Relaxed point defects in Ru3Nb (Pm-3m)

Each is one defect in a periodic cell, named by the atoms that it adds and removes. Nearby atoms may have rearranged, and its site needn't be the most stable one. Unless it was free, the lattice is the bulk crystal's, which may come from another functional.

One Nb vacancy (Nb11Ru36), relaxed in r2SCAN:
47
Lattice="3.8716 7.7432 3.8716 3.8716 3.8716 -7.7432 -7.7432 3.8716 3.8716" pbc="T T T"
Ru 1.996 3.872 -5.868
Ru 3.87 5.732 -5.884
Ru 1.936 1.936 -3.872
Nb 0.003 3.872 -3.875
Ru 1.94 5.807 -3.874
Nb 0.039 7.73 -3.883
Nb 3.899 7.743 -3.899
Ru 5.884 9.754 -3.87
Ru -2.03 7.728 -2.03
Ru 1.957 7.743 -1.957
Ru 0.007 1.886 -1.879
Ru -1.936 3.872 -1.936
Ru 1.936 3.879 -1.929
Ru 0.004 5.811 -1.933
Ru 3.872 5.807 -1.936
Ru -0.003 9.665 -1.933
Ru 3.874 9.679 -1.94
Ru 1.929 11.607 -1.936
Ru -1.879 1.886 0.007
Nb -3.875 3.872 0.003
Nb 0 3.919 0
Ru -1.933 5.811 0.004
Ru 1.933 5.822 0.003
Nb -3.883 7.73 0.039
Nb 0 7.743 0
Nb 3.883 7.756 -0.039
Ru -1.933 9.665 -0.003
Ru 1.933 9.675 -0.004
Nb 0 11.567 0
Ru 1.879 13.6 -0.007
Ru -3.872 1.936 1.936
Ru -1.929 3.879 1.936
Ru 1.936 3.872 1.936
Ru -3.874 5.807 1.94
Ru 0.003 5.822 1.933
Ru -0.004 9.675 1.933
Ru -1.936 11.607 1.929
Ru -0.007 13.6 1.879
Ru -5.868 3.872 1.996
Ru -1.957 7.743 1.957
Ru 2.03 7.758 2.03
Ru -5.884 5.732 3.87
Ru -1.936 5.807 3.872
Nb -3.899 7.743 3.899
Nb -0.039 7.756 3.883
Ru -1.94 9.679 3.874
Ru -3.87 9.754 5.884

One Ru vacancy (Nb12Ru35), relaxed in r2SCAN:
47
Lattice="3.8716 7.7432 3.8716 3.8716 3.8716 -7.7432 -7.7432 3.8716 3.8716" pbc="T T T"
Nb 3.875 3.887 -7.729
Ru 1.913 3.894 -5.807
Ru 1.911 5.798 -3.894
Nb 0 7.743 -3.872
Nb 3.869 7.728 -3.886
Ru 1.949 9.673 -3.876
Ru 5.807 9.679 -3.872
Nb -0.025 3.871 -3.847
Ru 3.874 5.805 -1.958
Ru 3.889 9.691 -1.957
Ru -0.002 1.938 -1.914
Ru -1.936 3.869 -1.922
Ru 1.936 3.872 -1.936
Ru -3.873 5.825 -1.936
Ru 0.002 5.82 -1.938
Ru 1.95 7.741 -1.943
Ru -1.915 7.764 -1.925
Ru 0.014 9.677 -1.938
Ru -1.913 11.592 -1.936
Ru 1.936 11.615 -1.936
Ru -1.956 1.945 0.026
Nb 0.008 3.873 0.004
Ru -1.936 5.807 0
Ru 1.941 5.803 0.005
Nb -3.879 7.742 -0.004
Nb 0.033 7.729 0.011
Nb 3.872 7.743 0
Ru -1.915 9.67 -0.026
Ru 1.954 9.674 0
Ru 5.802 9.684 -0.005
Nb 0.025 11.618 0.017
Ru 1.923 13.557 0.005
Ru -1.956 3.851 1.925
Ru -3.873 5.795 1.938
Ru 0.002 5.79 1.936
Ru -1.935 7.746 1.922
Ru 1.941 7.743 1.943
Ru 0 9.679 1.936
Ru -1.941 11.615 1.928
Nb -3.847 7.743 3.847
Ru -5.783 5.816 3.894
Nb -0.025 7.74 3.855
Ru -1.954 9.684 3.872
Nb -0.033 11.629 3.86
Ru -3.889 9.667 5.828
Ru -0.014 9.681 5.809
Ru -1.95 11.617 5.814
